Relaxed structures from a DFT study of an adlayer of PF3 on Si-terminated Mo5Si3(110)

They can include metastable forms and reference structures, such as a clean host or a free molecule. Learned potentials proposed many of the starting structures, and made any amorphous part.

A slab (F12Mo30P4Si24), relaxed in rev-vdW-DF2 with the first 21 atoms held:
70
Lattice="10.0396 0 0 -0.743 10.012 0 0 0 22.5" pbc="T T F"
Si 9.141 0.834 6
Si 7.344 2.503 6
Si 5.547 4.172 6
Si 3.75 5.84 6
Si 1.953 7.509 6
Si 0.156 9.178 6
Mo 6.842 0.161 7.01
Mo 1.4 1.508 7.01
Mo 3.248 3.498 7.01
Mo 7.846 4.845 7.01
Mo -0.346 6.835 7.01
Mo 4.251 8.183 7.01
Si 4.121 0.834 7.129
Si 0.527 4.172 7.129
Si 6.973 7.509 7.129
Mo 8.93 2.409 8.058
Mo 5.758 2.597 8.058
Mo 5.335 5.746 8.058
Mo 2.164 5.935 8.058
Mo 1.741 9.083 8.058
Mo 8.61 9.272 8.058
Mo 5.012 0.01 9.42
Si 0.743 0.843 9.377
Si 7.491 0.851 9.375
Mo 3.229 1.649 9.448
Mo 1.412 3.35 9.438
Si 3.859 4.157 9.396
Si 7.236 4.151 9.374
Mo -0.351 4.997 9.444
Mo 7.854 6.681 9.444
Si 0.263 7.501 9.395
Si 3.639 7.523 9.402
Mo 6.085 8.335 9.419
Mo 5.732 2.601 10.717
Mo 5.317 5.759 10.73
Mo 2.183 5.948 10.742
Mo 1.759 9.065 10.732
Mo 8.612 9.247 10.747
Mo 8.941 2.419 10.817
Mo 6.873 0.177 11.706
Mo 1.403 1.49 11.704
Mo 7.836 4.825 11.71
Si 4.143 0.822 11.782
Si 0.542 4.174 11.796
Si 6.97 7.513 11.779
Mo -0.377 6.816 11.95
Mo 3.243 3.463 11.955
Mo 4.301 8.231 12.002
Si 5.594 4.226 12.739
Si 0.208 9.222 12.748
Si 9.148 0.782 12.845
Si 7.271 2.475 12.809
Si 3.752 5.841 12.776
Si 1.952 7.513 12.767
P 9.231 6.457 14.248
P 3.031 2.92 14.253
P 4.742 8.621 14.288
F 2.282 1.612 14.752
F 7.991 5.606 14.758
F 5.417 0.063 14.914
P 8.368 2.025 14.883
F 6.128 8.177 14.906
F 4.338 2.701 15.121
F 0.282 5.735 15.128
F 2.321 3.938 15.222
F 8.99 7.699 15.199
F 9.712 2.721 15.354
F 3.833 7.936 15.395
F 8.283 0.732 15.795
F 7.426 2.886 15.852

A slab (F15Mo30P5Si24), relaxed in rev-vdW-DF2 with the first 21 atoms held:
74
Lattice="10.0396 0 0 -0.743 10.012 0 0 0 22.5" pbc="T T F"
Si 9.141 0.834 6
Si 7.344 2.503 6
Si 5.547 4.172 6
Si 3.75 5.84 6
Si 1.953 7.509 6
Si 0.156 9.178 6
Mo 6.842 0.161 7.01
Mo 1.4 1.508 7.01
Mo 3.248 3.498 7.01
Mo 7.846 4.845 7.01
Mo -0.346 6.835 7.01
Mo 4.251 8.183 7.01
Si 4.121 0.834 7.129
Si 0.527 4.172 7.129
Si 6.973 7.509 7.129
Mo 8.93 2.409 8.058
Mo 5.758 2.597 8.058
Mo 5.335 5.746 8.058
Mo 2.164 5.935 8.058
Mo 1.741 9.083 8.058
Mo 8.61 9.272 8.058
Mo 5.013 0.006 9.423
Si 0.751 0.845 9.369
Si 7.46 0.84 9.397
Mo 3.237 1.657 9.435
Mo 1.415 3.347 9.422
Si 3.882 4.165 9.399
Si 7.207 4.162 9.38
Mo -0.363 4.982 9.44
Mo 7.848 6.678 9.431
Si 0.264 7.49 9.386
Si 3.637 7.489 9.373
Mo 6.09 8.33 9.432
Mo 2.153 5.94 10.723
Mo 1.746 9.087 10.722
Mo 8.617 9.253 10.724
Mo 8.932 2.402 10.813
Mo 5.766 2.607 10.753
Mo 5.334 5.745 10.83
Mo 1.416 1.482 11.694
Mo 7.856 4.844 11.701
Mo 4.242 8.184 11.7
Si 4.167 0.83 11.756
Si 0.55 4.166 11.769
Si 6.989 7.509 11.776
Mo 6.867 0.179 11.932
Mo 3.27 3.486 11.919
Mo -0.338 6.823 11.914
Si 0.177 9.203 12.736
Si 9.197 0.796 12.823
Si 7.349 2.549 12.827
Si 3.686 5.869 12.822
Si 1.998 7.57 12.75
Si 5.585 4.186 12.854
P 3.013 2.692 14.099
P 9.556 6.406 14.239
P 5.804 9.624 14.173
F 1.96 1.56 14.516
F 4.555 8.785 14.693
F 4.23 1.988 14.826
F 8.444 5.445 14.828
P 8.742 2.194 14.897
F -0.089 3.207 14.891
F 6.938 8.798 14.897
P 4.876 5.491 14.957
F 0.747 5.75 14.986
F 6.081 6.47 15.175
F 6.434 0.721 15.308
F 2.633 3.687 15.274
F 9.337 7.588 15.265
F 7.834 2.967 15.949
F 3.842 6.215 15.931
F 9.272 1.143 15.969
F 5.241 4.362 16.011

A slab (F15Mo30P5Si24), relaxed in rev-vdW-DF2 with the first 21 atoms held:
74
Lattice="10.0396 0 0 -0.743 10.012 0 0 0 22.5" pbc="T T F"
Si 9.141 0.834 6
Si 7.344 2.503 6
Si 5.547 4.172 6
Si 3.75 5.84 6
Si 1.953 7.509 6
Si 0.156 9.178 6
Mo 6.842 0.161 7.01
Mo 1.4 1.508 7.01
Mo 3.248 3.498 7.01
Mo 7.846 4.845 7.01
Mo -0.346 6.835 7.01
Mo 4.251 8.183 7.01
Si 4.121 0.834 7.129
Si 0.527 4.172 7.129
Si 6.973 7.509 7.129
Mo 8.93 2.409 8.058
Mo 5.758 2.597 8.058
Mo 5.335 5.746 8.058
Mo 2.164 5.935 8.058
Mo 1.741 9.083 8.058
Mo 8.61 9.272 8.058
Mo 5.011 0.01 9.419
Si 0.743 0.842 9.378
Si 7.489 0.851 9.376
Mo 3.228 1.647 9.448
Mo 1.411 3.349 9.439
Si 3.858 4.156 9.393
Si 7.236 4.152 9.373
Mo -0.351 4.997 9.445
Mo 7.854 6.681 9.442
Si 0.262 7.503 9.397
Si 3.638 7.524 9.402
Mo 6.084 8.335 9.419
Mo 5.731 2.602 10.714
Mo 5.318 5.757 10.727
Mo 2.181 5.949 10.738
Mo 1.758 9.062 10.739
Mo 8.609 9.249 10.749
Mo 8.94 2.42 10.818
Mo 6.872 0.176 11.708
Mo 1.4 1.486 11.707
Mo 7.835 4.822 11.711
Si 4.141 0.822 11.783
Si 0.543 4.173 11.798
Si 6.972 7.51 11.775
Mo 3.242 3.467 11.948
Mo -0.375 6.817 11.957
Mo 4.306 8.228 12.001
Si 5.592 4.225 12.739
Si 0.199 9.219 12.749
Si 7.267 2.472 12.808
Si 3.75 5.84 12.766
Si 1.956 7.507 12.772
Si 9.145 0.785 12.852
P 3.023 2.947 14.245
P 9.226 6.436 14.245
P 4.785 8.592 14.281
F 2.192 1.683 14.739
F 7.998 5.565 14.749
F 5.345 0.005 14.945
P 8.33 2.046 14.899
F 6.217 8.252 14.858
F 4.315 2.638 15.104
F 0.285 5.732 15.132
F 2.377 3.995 15.227
F 8.957 7.669 15.206
F 9.676 2.72 15.391
F 3.976 7.795 15.397
F 8.203 0.749 15.792
F 7.385 2.921 15.848
P 1.334 9.19 16.571
F 0.817 0.023 17.052
F 3.199 0.021 17.319
F 1.214 8.001 17.619

A slab (F15Mo30P5Si24), relaxed in rev-vdW-DF2 with the first 21 atoms held:
74
Lattice="10.0396 0 0 -0.743 10.012 0 0 0 22.5" pbc="T T F"
Si 9.141 0.834 6
Si 7.344 2.503 6
Si 5.547 4.172 6
Si 3.75 5.84 6
Si 1.953 7.509 6
Si 0.156 9.178 6
Mo 6.842 0.161 7.01
Mo 1.4 1.508 7.01
Mo 3.248 3.498 7.01
Mo 7.846 4.845 7.01
Mo -0.346 6.835 7.01
Mo 4.251 8.183 7.01
Si 4.121 0.834 7.129
Si 0.527 4.172 7.129
Si 6.973 7.509 7.129
Mo 8.93 2.409 8.058
Mo 5.758 2.597 8.058
Mo 5.335 5.746 8.058
Mo 2.164 5.935 8.058
Mo 1.741 9.083 8.058
Mo 8.61 9.272 8.058
Mo 5.008 0.011 9.412
Si 0.768 0.82 9.383
Si 7.49 0.848 9.372
Mo 3.227 1.638 9.441
Mo 1.406 3.339 9.438
Si 3.85 4.155 9.387
Si 7.237 4.153 9.369
Mo -0.348 4.999 9.436
Mo 7.863 6.678 9.42
Si 0.278 7.518 9.406
Si 3.618 7.532 9.404
Mo 6.08 8.33 9.423
Mo 5.734 2.603 10.709
Mo 5.321 5.75 10.72
Mo 2.186 5.94 10.746
Mo 8.606 9.271 10.735
Mo 8.937 2.426 10.817
Mo 1.765 9.046 10.848
Mo 6.866 0.177 11.698
Mo 1.387 1.492 11.71
Mo 7.827 4.815 11.703
Si 7.017 7.494 11.739
Si 4.129 0.827 11.772
Si 0.551 4.172 11.782
Mo 3.236 3.478 11.922
Mo -0.343 6.824 11.936
Mo 4.356 8.225 11.964
Si 5.58 4.222 12.745
Si 3.771 5.848 12.745
Si 9.125 0.811 12.842
Si 7.25 2.475 12.803
Si 0.127 9.194 12.808
Si 1.977 7.46 12.883
P 9.3 6.19 14.147
P 3.06 3.062 14.241
P 5.094 8.478 14.201
F 8.055 5.303 14.606
F 6.538 7.971 14.623
F 1.89 2.162 14.813
P 8.255 1.98 14.945
F 0.358 5.352 14.915
F 5.163 9.886 14.922
F 4.253 2.338 14.984
P 1.307 8.88 14.956
F 2.543 9.843 15.109
F 2.894 4.248 15.273
F 9.082 7.295 15.27
F 4.339 7.722 15.374
F 9.463 2.843 15.468
F 8.372 0.682 15.844
F 7.142 2.647 15.879
F 0.312 9.692 15.896
F 1.636 7.794 16.062

A slab (F18Mo30P6Si24), relaxed in rev-vdW-DF2 with the first 21 atoms held:
78
Lattice="10.0396 0 0 -0.743 10.012 0 0 0 22.5" pbc="T T F"
Si 9.141 0.834 6
Si 7.344 2.503 6
Si 5.547 4.172 6
Si 3.75 5.84 6
Si 1.953 7.509 6
Si 0.156 9.178 6
Mo 6.842 0.161 7.01
Mo 1.4 1.508 7.01
Mo 3.248 3.498 7.01
Mo 7.846 4.845 7.01
Mo -0.346 6.835 7.01
Mo 4.251 8.183 7.01
Si 4.121 0.834 7.129
Si 0.527 4.172 7.129
Si 6.973 7.509 7.129
Mo 8.93 2.409 8.058
Mo 5.758 2.597 8.058
Mo 5.335 5.746 8.058
Mo 2.164 5.935 8.058
Mo 1.741 9.083 8.058
Mo 8.61 9.272 8.058
Mo 5.012 0.006 9.423
Si 0.751 0.845 9.37
Si 7.459 0.841 9.395
Mo 3.237 1.657 9.436
Mo 1.415 3.347 9.423
Si 3.883 4.164 9.399
Si 7.207 4.162 9.38
Mo -0.363 4.982 9.441
Mo 7.848 6.678 9.431
Si 0.264 7.491 9.387
Si 3.637 7.489 9.373
Mo 6.09 8.33 9.432
Mo 2.153 5.939 10.721
Mo 1.745 9.085 10.726
Mo 8.617 9.253 10.724
Mo 8.933 2.402 10.814
Mo 5.766 2.608 10.752
Mo 5.333 5.745 10.83
Mo 1.415 1.48 11.696
Mo 7.854 4.841 11.701
Mo 4.24 8.183 11.701
Si 4.167 0.83 11.756
Si 0.551 4.165 11.771
Si 6.988 7.509 11.775
Mo 6.87 0.178 11.927
Mo 3.27 3.487 11.92
Mo -0.339 6.822 11.917
Si 1.996 7.562 12.749
Si 0.171 9.2 12.737
Si 9.197 0.798 12.825
Si 7.347 2.547 12.826
Si 3.685 5.868 12.822
Si 5.585 4.186 12.856
P 3 2.7 14.098
P 9.539 6.394 14.235
P 5.811 9.613 14.161
F 1.936 1.574 14.506
F 4.572 8.74 14.654
F 4.205 1.981 14.835
F 8.431 5.424 14.815
P 8.718 2.191 14.908
F -0.109 3.197 14.924
F 6.947 8.799 14.894
P 4.873 5.491 14.963
F 0.731 5.751 14.993
F 6.082 6.463 15.192
F 6.401 0.698 15.3
F 2.619 3.694 15.273
F 9.299 7.572 15.266
F 7.798 2.963 15.947
F 3.837 6.227 15.934
F 9.222 1.128 15.975
F 5.219 4.359 16.017
P 1.91 8.918 16.595
F 1.705 0.021 17.218
F 3.268 9.389 17.276
F 1.553 7.742 17.602

A slab (F18Mo30P6Si24), relaxed in rev-vdW-DF2 with the first 21 atoms held:
78
Lattice="10.0396 0 0 -0.743 10.012 0 0 0 22.5" pbc="T T F"
Si 9.141 0.834 6
Si 7.344 2.503 6
Si 5.547 4.172 6
Si 3.75 5.84 6
Si 1.953 7.509 6
Si 0.156 9.178 6
Mo 6.842 0.161 7.01
Mo 1.4 1.508 7.01
Mo 3.248 3.498 7.01
Mo 7.846 4.845 7.01
Mo -0.346 6.835 7.01
Mo 4.251 8.183 7.01
Si 4.121 0.834 7.129
Si 0.527 4.172 7.129
Si 6.973 7.509 7.129
Mo 8.93 2.409 8.058
Mo 5.758 2.597 8.058
Mo 5.335 5.746 8.058
Mo 2.164 5.935 8.058
Mo 1.741 9.083 8.058
Mo 8.61 9.272 8.058
Mo 5.009 0.01 9.423
Si 0.762 0.825 9.38
Si 7.477 0.827 9.399
Mo 3.231 1.645 9.441
Mo 1.403 3.34 9.431
Si 3.858 4.153 9.387
Si 7.232 4.152 9.373
Mo -0.356 4.993 9.432
Mo 7.864 6.681 9.423
Si 0.271 7.515 9.395
Si 3.603 7.519 9.37
Mo 6.088 8.332 9.436
Mo 5.748 2.601 10.721
Mo 5.339 5.747 10.726
Mo 2.171 5.916 10.724
Mo 8.928 2.408 10.83
Mo 1.744 9.077 10.814
Mo 8.617 9.283 10.752
Mo 1.409 1.504 11.701
Mo 7.834 4.846 11.701
Mo 4.267 8.154 11.696
Si 4.145 0.828 11.771
Si 0.543 4.172 11.775
Si 7.018 7.504 11.757
Mo 6.864 0.15 11.92
Mo 3.255 3.485 11.917
Mo -0.319 6.853 11.927
Si 5.59 4.224 12.749
Si 3.766 5.863 12.737
Si 7.279 2.531 12.822
Si 2.009 7.473 12.825
Si 0.159 9.221 12.826
Si 9.179 0.848 12.856
P 5.853 9.374 14.098
P 3.093 3.055 14.234
P 9.406 6.275 14.161
F 4.788 8.247 14.507
F 8.167 5.403 14.654
F 1.986 2.085 14.814
F 7.058 8.655 14.835
F 0.502 5.461 14.893
P 1.532 8.865 14.908
F 2.745 9.871 14.924
P 8.467 2.154 14.963
F 4.325 2.413 14.992
F 9.677 3.126 15.192
F 6.214 0.356 15.273
F 2.853 4.233 15.266
F 9.253 7.373 15.3
F 7.432 2.889 15.935
F 0.611 9.636 15.947
F 8.814 1.022 16.017
F 2.036 7.802 15.974
P 5.502 5.579 16.598
F 4.56 6.698 17.224
F 6.864 6.044 17.277
F 5.143 4.403 17.605

A slab (F18Mo30P6Si24), relaxed in rev-vdW-DF2 with the first 21 atoms held:
78
Lattice="10.0396 0 0 -0.743 10.012 0 0 0 22.5" pbc="T T F"
Si 9.141 0.834 6
Si 7.344 2.503 6
Si 5.547 4.172 6
Si 3.75 5.84 6
Si 1.953 7.509 6
Si 0.156 9.178 6
Mo 6.842 0.161 7.01
Mo 1.4 1.508 7.01
Mo 3.248 3.498 7.01
Mo 7.846 4.845 7.01
Mo -0.346 6.835 7.01
Mo 4.251 8.183 7.01
Si 4.121 0.834 7.129
Si 0.527 4.172 7.129
Si 6.973 7.509 7.129
Mo 8.93 2.409 8.058
Mo 5.758 2.597 8.058
Mo 5.335 5.746 8.058
Mo 2.164 5.935 8.058
Mo 1.741 9.083 8.058
Mo 8.61 9.272 8.058
Mo 5.009 0.01 9.423
Si 0.762 0.825 9.38
Si 7.477 0.827 9.399
Mo 3.231 1.645 9.441
Mo 1.403 3.34 9.431
Si 3.858 4.153 9.387
Si 7.231 4.152 9.373
Mo -0.356 4.993 9.432
Mo 7.863 6.681 9.423
Si 0.271 7.515 9.395
Si 3.603 7.519 9.37
Mo 6.088 8.332 9.436
Mo 5.747 2.602 10.721
Mo 5.339 5.748 10.726
Mo 2.171 5.916 10.724
Mo 8.927 2.408 10.83
Mo 1.744 9.077 10.814
Mo 8.617 9.283 10.752
Mo 1.409 1.504 11.701
Mo 7.834 4.846 11.701
Mo 4.266 8.155 11.696
Si 4.145 0.828 11.771
Si 0.543 4.172 11.775
Si 7.018 7.505 11.757
Mo 6.864 0.15 11.92
Mo 3.255 3.485 11.917
Mo -0.319 6.853 11.927
Si 5.59 4.225 12.749
Si 3.765 5.863 12.737
Si 7.279 2.531 12.822
Si 2.009 7.473 12.825
Si 0.159 9.222 12.826
Si 9.179 0.848 12.856
P 5.851 9.375 14.098
P 3.092 3.056 14.234
P 9.405 6.276 14.161
F 4.787 8.249 14.506
F 8.166 5.403 14.654
F 1.986 2.085 14.813
F 7.056 8.655 14.834
F 0.501 5.462 14.894
P 1.531 8.866 14.908
F 2.744 9.872 14.924
P 8.467 2.154 14.963
F 4.324 2.414 14.993
F 9.676 3.126 15.192
F 6.213 0.357 15.273
F 2.851 4.234 15.265
F 9.252 7.373 15.3
F 7.431 2.889 15.935
F 0.61 9.637 15.948
F 8.814 1.022 16.016
F 2.035 7.802 15.975
P 5.498 5.583 16.591
F 4.553 6.699 17.217
F 6.857 6.049 17.274
F 5.139 4.405 17.595

A slab (F18Mo30P6Si24), relaxed in rev-vdW-DF2 with the first 21 atoms held:
78
Lattice="10.0396 0 0 -0.743 10.012 0 0 0 22.5" pbc="T T F"
Si 9.141 0.834 6
Si 7.344 2.503 6
Si 5.547 4.172 6
Si 3.75 5.84 6
Si 1.953 7.509 6
Si 0.156 9.178 6
Mo 6.842 0.161 7.01
Mo 1.4 1.508 7.01
Mo 3.248 3.498 7.01
Mo 7.846 4.845 7.01
Mo -0.346 6.835 7.01
Mo 4.251 8.183 7.01
Si 4.121 0.834 7.129
Si 0.527 4.172 7.129
Si 6.973 7.509 7.129
Mo 8.93 2.409 8.058
Mo 5.758 2.597 8.058
Mo 5.335 5.746 8.058
Mo 2.164 5.935 8.058
Mo 1.741 9.083 8.058
Mo 8.61 9.272 8.058
Si 7.468 0.798 9.413
Si 0.775 0.871 9.414
Si 3.873 4.135 9.413
Si 7.22 4.209 9.414
Si 0.28 7.472 9.414
Si 3.626 7.546 9.414
Mo 5.027 0.019 9.478
Mo 3.216 1.649 9.478
Mo 1.432 3.356 9.479
Mo 9.661 4.987 9.479
Mo 7.878 6.694 9.479
Mo 6.068 8.324 9.479
Mo 8.918 2.452 10.687
Mo 5.771 2.554 10.686
Mo 5.322 5.789 10.686
Mo 2.176 5.891 10.687
Mo 1.729 9.127 10.687
Mo 8.622 9.229 10.686
Si 4.122 0.834 11.833
Si 0.527 4.171 11.834
Si 6.973 7.509 11.834
Mo 6.916 0.059 12.126
Mo 1.327 1.609 12.126
Mo 3.321 3.397 12.126
Mo 7.772 4.947 12.125
Mo -0.272 6.735 12.126
Mo 4.179 8.284 12.126
Si 9.141 0.835 12.541
Si 5.547 4.171 12.541
Si 1.953 7.509 12.542
Si 7.344 2.503 12.654
Si 3.75 5.84 12.654
Si 0.156 9.178 12.654
P 0.766 2.039 14.404
P 3.883 2.967 14.404
P 7.21 5.378 14.403
P 0.289 6.304 14.404
P 3.617 8.714 14.405
P 6.735 9.641 14.404
F 9.3 2.449 14.771
F 5.388 2.558 14.771
F 5.706 5.787 14.77
F 1.794 5.895 14.773
F 2.112 9.122 14.773
F 8.239 9.232 14.771
F 3.302 1.776 15.27
F 1.347 3.231 15.27
F -0.293 5.113 15.27
F 7.792 6.569 15.268
F 6.153 8.45 15.269
F 4.199 9.906 15.271
F 7.37 0.763 15.49
F 0.873 0.906 15.492
F 3.777 4.101 15.491
F 7.318 4.244 15.491
F 0.181 7.438 15.491
F 3.726 7.58 15.493
